Relaxed structures from a DFT study of gaseous GaF3; name: gallium trifluoride

They can include metastable forms and fragments. An ion may have rearranged or come apart. Learned potentials proposed many of the starting structures.

The cation of GaF3 (3 F and 1 Ga atoms, charge +1, doublet), relaxed in ωB97X-D3(BJ):
4
pbc="F F F"
Ga -0.313 -0.093 0.044
F 1.098 -0.097 -1.077
F 1.116 0.753 0.75
F -1.901 -0.562 0.282

The anion of GaF3 (3 F and 1 Ga atoms, charge -1, doublet), relaxed in ωB97X-D3(BJ):
4
pbc="F F F"
Ga -0.172 -0.476 -0.091
F 1.643 -0.431 0.102
F -0.589 0.674 -1.446
F -0.881 0.233 1.435
